Relaxed crystal structures

BaPt2Ga3 (P6/mmm), relaxed in r2SCAN:
{"group": "P6/mmm", "cell": {"a": 5.933, "c": 3.954}, "sites": [["Ba", "1a", 0, 0, 0], ["Pt", "2c", "1/3", "2/3", 0], ["Ga", "3g", 0.5, 0, 0.5]]}

BaMg3Pt2 (P6/mmm), relaxed in r2SCAN:
{"group": "P6/mmm", "cell": {"a": 6.166, "c": 4.118}, "sites": [["Ba", "1a", 0, 0, 0], ["Pt", "2c", "1/3", "2/3", 0], ["Mg", "3g", 0.5, 0, 0.5]]}

Ba2Pt3Zn14 (R-3m), relaxed in r2SCAN:
{"group": "R-3m", "cell": {"a": 9.405, "c": 13.043}, "sites": [["Ba", "6c", 0, 0, 0.3578], ["Zn", "6c", 0, 0, 0.1005], ["Pt", "9d", 0.5, 0, 0.5], ["Zn", "18f", 0.2856, 0, 0], ["Zn", "18h", 0.5153, 0.4847, 0.1475]]}

Ba2Mg14Pt3 (R-3m), relaxed in r2SCAN:
{"group": "R-3m", "cell": {"a": 10.152, "c": 14.451}, "sites": [["Ba", "6c", 0, 0, 0.3577], ["Mg", "6c", 0, 0, 0.1051], ["Pt", "9d", 0.5, 0, 0.5], ["Mg", "18f", 0.287, 0, 0], ["Mg", "18h", 0.5175, 0.4825, 0.1444]]}

Ba2Pt3Zn14 (R3m), no spin, relaxed in r2SCAN:
{"group": "R3m", "cell": {"a": 9.237, "c": 13.169}, "sites": [["Ba", "3a", 0, 0, 0.346], ["Ba", "3a", 0, 0, 0.6373], ["Zn", "3a", 0, 0, 0.0905], ["Zn", "3a", 0, 0, 0.8919], ["Zn", "9b", 0.5021, 0.4979, 0.4886], ["Zn", "18c", 0.2917, 0.0013, -0.0131], ["Pt", "9b", 0.5068, 0.4932, 0.1431], ["Zn", "9b", 0.4945, 0.5055, 0.8266]]}

Ba2Pt3Cd14 (R-3m), relaxed in r2SCAN:
{"group": "R-3m", "cell": {"a": 10.098, "c": 14.485}, "sites": [["Ba", "6c", 0, 0, 0.3456], ["Cd", "6c", 0, 0, 0.1052], ["Pt", "9d", 0.5, 0, 0.5], ["Cd", "18f", 0.2915, 0, 0], ["Cd", "18h", 0.5067, 0.4933, 0.148]]}

Li14Ba2Pt3 (R-3m), relaxed in r2SCAN:
{"group": "R-3m", "cell": {"a": 9.687, "c": 13.924}, "sites": [["Ba", "6c", 0, 0, 0.3169], ["Li", "6c", 0, 0, 0.0954], ["Pt", "9d", 0.5, 0, 0.5], ["Li", "18f", 0.2795, 0, 0], ["Li", "18h", 0.51, 0.49, 0.157]]}

Li14Ba2Pt3 (R32), no spin, relaxed in r2SCAN:
{"group": "R32", "cell": {"a": 9.689, "c": 13.892}, "sites": [["Ba", "6c", 0, 0, 0.3392], ["Li", "6c", 0, 0, 0.0858], ["Li", "9e", 0.4895, 0, 0.5], ["Pt", "9d", 0.2844, 0, 0], ["Li", "9d", 0.744, 0, 0], ["Li", "18f", 0.5183, 0.5103, 0.1539]]}

Li14Ba2Pt3 (R32), relaxed in r2SCAN:
{"group": "R32", "cell": {"a": 9.69, "c": 13.889}, "sites": [["Ba", "6c", 0, 0, 0.3392], ["Li", "6c", 0, 0, 0.086], ["Li", "9e", 0.4894, 0, 0.5], ["Pt", "9d", 0.2843, 0, 0], ["Li", "9d", 0.7442, 0, 0], ["Li", "18f", 0.5181, 0.5102, 0.1539]]}

BaPt2Zn3 (P6/mmm), no spin, relaxed in r2SCAN:
{"group": "P6/mmm", "cell": {"a": 5.863, "c": 3.941}, "sites": [["Ba", "1a", 0, 0, 0], ["Pt", "2c", "1/3", "2/3", 0], ["Zn", "3g", 0.5, 0, 0.5]]}

BaPt2Cd3 (P6/mmm), no spin, relaxed in r2SCAN:
{"group": "P6/mmm", "cell": {"a": 6.085, "c": 4.335}, "sites": [["Ba", "1a", 0, 0, 0], ["Pt", "2c", "1/3", "2/3", 0], ["Cd", "3g", 0.5, 0, 0.5]]}
